Relaxed structures: ReOCl4

In ReOCl4, one O atom in 5 was replaced by N, P or S. All runs used one cell of 30 atoms, in which the atoms and the lattice relaxed.

N substituting for O in ReOCl4 (I4), 1 in 5, spin-polarized, relaxed in r2SCAN+rVV10:
{"group": "I4", "cell": {"a": 8.366, "c": 19.712}, "sites": [["Cl", "8c", 0.0641, 0.739, 0.0187], ["Cl", "8c", 0.0671, 0.7384, 0.8229], ["Cl", "8c", 0.0673, 0.7406, 0.2259], ["Cl", "8c", 0.07, 0.7394, 0.624], ["Cl", "8c", 0.0716, 0.7412, 0.426], ["N", "2a", 0, 0, 0.9151], ["O", "2a", 0, 0, 0.1196], ["O", "2a", 0, 0, 0.3207], ["O", "2a", 0, 0, 0.5202], ["O", "2a", 0, 0, 0.718], ["Re", "2a", 0, 0, 0.2048], ["Re", "2a", 0, 0, 0.4063], ["Re", "2a", 0, 0, 0.6061], ["Re", "2a", 0, 0, 0.805], ["Re", "2a", 0, 0, 0.9995]]}

N substituting for O in ReOCl4 (I4), 1 in 5, spin-polarized, relaxed in rVV10:
{"group": "I4", "cell": {"a": 8.342, "c": 19.766}, "sites": [["Cl", "8c", 0.0658, 0.7343, 0.0196], ["Cl", "8c", 0.0685, 0.7355, 0.226], ["Cl", "8c", 0.0694, 0.7334, 0.8219], ["Cl", "8c", 0.071, 0.7341, 0.6236], ["Cl", "8c", 0.0729, 0.7361, 0.4255], ["N", "2a", 0, 0, 0.9146], ["O", "2a", 0, 0, 0.1199], ["O", "2a", 0, 0, 0.3204], ["O", "2a", 0, 0, 0.5198], ["O", "2a", 0, 0, 0.7172], ["Re", "2a", 0, 0, 0.0003], ["Re", "2a", 0, 0, 0.2063], ["Re", "2a", 0, 0, 0.4074], ["Re", "2a", 0, 0, 0.6072], ["Re", "2a", 0, 0, 0.8059]]}

P substituting for O in ReOCl4 (I4), 1 in 5, spin-polarized, relaxed in r2SCAN+rVV10:
{"group": "I4", "cell": {"a": 7.65, "c": 24.919}, "sites": [["Cl", "8c", 0.0742, 0.7244, 0.221], ["Cl", "8c", 0.0767, 0.7224, 0.8179], ["Cl", "8c", 0.0774, 0.7184, 0.0269], ["Cl", "8c", 0.0775, 0.7248, 0.4225], ["Cl", "8c", 0.0789, 0.7259, 0.6226], ["O", "2a", 0, 0, 0.1298], ["O", "2a", 0, 0, 0.3313], ["O", "2a", 0, 0, 0.5311], ["O", "2a", 0, 0, 0.7285], ["P", "2a", 0, 0, 0.9253], ["Re", "2a", 0, 0, 0.008], ["Re", "2a", 0, 0, 0.1964], ["Re", "2a", 0, 0, 0.398], ["Re", "2a", 0, 0, 0.5978], ["Re", "2a", 0, 0, 0.7952]]}

P substituting for O in ReOCl4 (I4), 1 in 5, spin-polarized, relaxed in rVV10:
{"group": "I4", "cell": {"a": 7.672, "c": 24.88}, "sites": [["Cl", "8c", 0.0746, 0.7213, 0.2213], ["Cl", "8c", 0.0765, 0.7148, 0.0273], ["Cl", "8c", 0.0777, 0.7193, 0.8177], ["Cl", "8c", 0.0778, 0.7216, 0.4227], ["Cl", "8c", 0.0801, 0.7231, 0.623], ["O", "2a", 0, 0, 0.1289], ["O", "2a", 0, 0, 0.3303], ["O", "2a", 0, 0, 0.5301], ["O", "2a", 0, 0, 0.727], ["P", "2a", 0, 0, 0.9245], ["Re", "2a", 0, 0, 0.0085], ["Re", "2a", 0, 0, 0.1968], ["Re", "2a", 0, 0, 0.3981], ["Re", "2a", 0, 0, 0.5981], ["Re", "2a", 0, 0, 0.7948]]}

S substituting for O in ReOCl4 (I4), 1 in 5, spin-polarized, relaxed in r2SCAN+rVV10:
{"group": "I4", "cell": {"a": 7.582, "c": 25.751}, "sites": [["Cl", "8c", 0.0695, 0.7205, 0.422], ["Cl", "8c", 0.0757, 0.7225, 0.2206], ["Cl", "8c", 0.0768, 0.7227, 0.6237], ["Cl", "8c", 0.0777, 0.7211, 0.0277], ["Cl", "8c", 0.0791, 0.723, 0.8164], ["O", "2a", 0, 0, 0.132], ["O", "2a", 0, 0, 0.3335], ["O", "2a", 0, 0, 0.5351], ["O", "2a", 0, 0, 0.7276], ["Re", "2a", 0, 0, 0.0048], ["Re", "2a", 0, 0, 0.1964], ["Re", "2a", 0, 0, 0.398], ["Re", "2a", 0, 0, 0.5996], ["Re", "2a", 0, 0, 0.792], ["S", "2a", 0, 0, 0.9251]]}

S substituting for O in ReOCl4 (I4), 1 in 5, spin-polarized, relaxed in rVV10:
{"group": "I4", "cell": {"a": 7.6, "c": 25.688}, "sites": [["Cl", "8c", 0.0699, 0.7174, 0.4224], ["Cl", "8c", 0.0758, 0.7193, 0.2208], ["Cl", "8c", 0.0771, 0.7173, 0.0281], ["Cl", "8c", 0.0774, 0.7197, 0.624], ["Cl", "8c", 0.0794, 0.7198, 0.8164], ["O", "2a", 0, 0, 0.1308], ["O", "2a", 0, 0, 0.3324], ["O", "2a", 0, 0, 0.5339], ["O", "2a", 0, 0, 0.7262], ["Re", "2a", 0, 0, 0.0052], ["Re", "2a", 0, 0, 0.1965], ["Re", "2a", 0, 0, 0.3981], ["Re", "2a", 0, 0, 0.5996], ["Re", "2a", 0, 0, 0.7918], ["S", "2a", 0, 0, 0.9243]]}
